Relaxed structures: Zn0.4375Mg0.5625Se/ZnS0.125Se0.875 on ZnSe(001)

Each layer is strained to the substrate's lattice, and an alloy is one quasirandom cell.

Bulk ZnS0.125Se0.875, strained in its (001) plane (ZnS0.125Se0.875), relaxed in r2SCAN+rVV10:
{"group": "C2", "cell": {"a": 11.294, "b": 11.294, "c": 11.137, "beta": 90.0}, "sites": [["S", "4c", 0.1234, 0.1251, 0.123], ["Se", "4c", 0.1237, 0.1249, 0.6268], ["Se", "4c", 0.1248, 0.8765, 0.3735], ["Se", "4c", 0.1251, 0.3738, 0.8776], ["Se", "4c", 0.1251, 0.3736, 0.373], ["Se", "4c", 0.1252, 0.8762, 0.8758], ["Se", "4c", 0.1264, 0.6248, 0.1233], ["Se", "4c", 0.1265, 0.6252, 0.6267], ["Zn", "2a", 0, 0.2422, 0], ["Zn", "2a", 0, 0.7506, 0], ["Zn", "2b", 0, 0.2501, 0.5], ["Zn", "2b", 0, 0.7509, 0.5], ["Zn", "4c", 0, 0.4992, 0.7518], ["Zn", "4c", 0.0041, 0.0041, 0.2447], ["Zn", "4c", 0.2452, 0.2461, 0.2434], ["Zn", "4c", 0.2453, 0.0038, 0.0045], ["Zn", "4c", 0.2496, 0.9995, 0.5015], ["Zn", "4c", 0.2498, 0.2504, 0.7505]]}

A superlattice of the two layers (14 Mg, 4 S, 44 Se and 34 Zn atoms), relaxed in r2SCAN:
96
Lattice="7.9861 0 0 0 7.9861 0 0 0 34.7385" pbc="T T T"
Mg 3.985 0.078 0.694
Mg 3.967 3.918 0.691
Zn 0.021 0.02 0.776
Zn 0.029 3.975 0.763
Se 1.971 0.044 2.248
Se 6.024 0.005 2.191
Se 6.028 3.99 2.186
Se 1.959 3.934 2.266
Zn 1.968 1.974 3.744
Mg 6.028 1.992 3.746
Mg 6.013 5.995 3.748
Mg 1.977 5.993 3.767
Se 3.94 1.999 5.202
Se 0.064 1.952 5.287
Se 3.999 5.979 5.285
Se 7.985 6.04 5.351
Zn 0.029 0.025 6.807
Mg 3.971 0.022 6.797
Mg 0.022 3.977 6.821
Mg 3.963 3.964 6.818
Se 1.939 0 8.348
Se 6.051 0.051 8.268
Se 5.994 3.936 8.332
Se 1.984 3.997 8.412
Zn 1.964 1.981 9.802
Zn 6.03 1.974 9.777
Zn 1.965 6.009 9.813
Mg 6.039 6.001 9.795
Se 4.002 1.978 11.149
Se 3.95 5.998 11.219
Se -0.001 1.992 11.281
Se 0.065 5.989 11.36
Mg 3.972 0.018 12.738
Mg 3.976 3.966 12.718
Zn 0.027 0.024 12.76
Zn 0.026 3.964 12.761
Se 6.035 3.995 14.207
Se 6.039 7.981 14.199
Se 1.949 0.048 14.274
Se 1.956 3.921 14.268
Zn 1.969 1.983 15.772
Mg 6.015 1.986 15.754
Mg 1.961 5.976 15.767
Mg 6.022 5.996 15.773
Se 3.936 1.978 17.233
Se 0.054 1.982 17.29
Se 3.983 6.004 17.288
Se 0.008 5.998 17.368
Zn 3.913 0.013 18.712
Zn 0.021 3.964 18.721
Zn 3.973 3.976 18.653
Zn 0.079 0.025 18.767
S 2.017 0.02 20.105
Se 5.968 0.025 20.067
Se 2.02 3.977 20.112
Se 5.966 3.963 20.075
Zn 5.976 5.994 21.442
Zn 2.009 6.057 21.42
Zn 2.062 1.936 21.484
Zn 5.914 1.987 21.519
Se 0.004 1.988 22.836
Se 0.004 6 22.831
S 3.981 1.984 22.855
Se 3.986 5.999 22.851
Zn 3.991 0.061 24.208
Zn 3.984 3.929 24.188
Zn 0.001 3.992 24.235
Zn 7.979 0.003 24.252
Se 2.005 0.011 25.637
Se 5.973 0.01 25.64
Se 2.006 3.987 25.632
Se 5.973 3.989 25.637
Zn 2.005 5.99 27.037
Zn 1.999 2.001 27.055
Zn 5.982 1.994 27.063
Zn 5.973 6 27.055
Se 0.004 1.989 28.458
Se 3.984 1.991 28.479
Se 0.005 6.007 28.455
Se 3.981 6.008 28.475
Zn 7.985 3.994 29.845
Zn 0.063 0.012 29.899
Zn 3.933 0.004 29.916
Zn 3.989 4.003 29.865
S 1.99 0.019 31.252
Se 6 0.008 31.259
Se 1.985 3.994 31.259
Se 5.997 3.992 31.267
Zn 2.029 1.943 32.622
Zn 1.971 6.065 32.58
Zn 5.952 1.994 32.684
Zn 6.019 5.998 32.664
S 3.974 1.991 33.942
Se 3.966 5.998 33.982
Se 0.017 1.989 34.059
Se 0.032 6.001 34.091
